Relaxed crystal structures

Sc4TiN5 (C2/m), relaxed in r2SCAN:
{"group": "C2/m", "cell": {"a": 10.407, "b": 3.134, "c": 7.688, "beta": 119.6}, "sites": [["Ti", "2a", 0, 0, 0], ["Sc", "4i", 0.2001, 0, 0.8018], ["Sc", "4i", 0.4003, 0, 0.6016], ["N", "2c", 0, 0, 0.5], ["N", "4i", 0.1945, 0, 0.2902], ["N", "4i", 0.4049, 0, 0.0949]]}

Sc4TaN5 (C2/m), relaxed in r2SCAN:
{"group": "C2/m", "cell": {"a": 10.475, "b": 3.149, "c": 7.729, "beta": 119.7}, "sites": [["Ta", "2a", 0, 0, 0], ["Sc", "4i", 0.1969, 0, 0.8002], ["Sc", "4i", 0.3985, 0, 0.5967], ["N", "2c", 0, 0, 0.5], ["N", "4i", 0.1946, 0, 0.2903], ["N", "4i", 0.4043, 0, 0.0966]]}
